Relaxed surfaces of Sm2GeSb (Cmcm)

Miller indices refer to the conventional cell with roughly a = 4.5 Å, b = 24.3 Å, c = 4.2 Å. A slab's termination, or an adsorbate's site, needn't be the most stable one. Unless it was free, the lattice is the bulk crystal's, which may come from another functional.

A (010) slab (2 Ge, 2 Sb and 4 Sm atoms), relaxed in r2SCAN:
8
Lattice="4.2329 0 0 0 4.4592 0 0 0 24.3753" pbc="T T F"
Sb 1.058 0 7.638
Sm 3.175 2.23 8.114
Sm 1.058 0 10.747
Ge 3.175 2.23 11.213
Ge 1.058 2.23 13.162
Sm 3.175 0 13.628
Sm 1.058 2.23 16.261
Sb 3.175 0 16.737
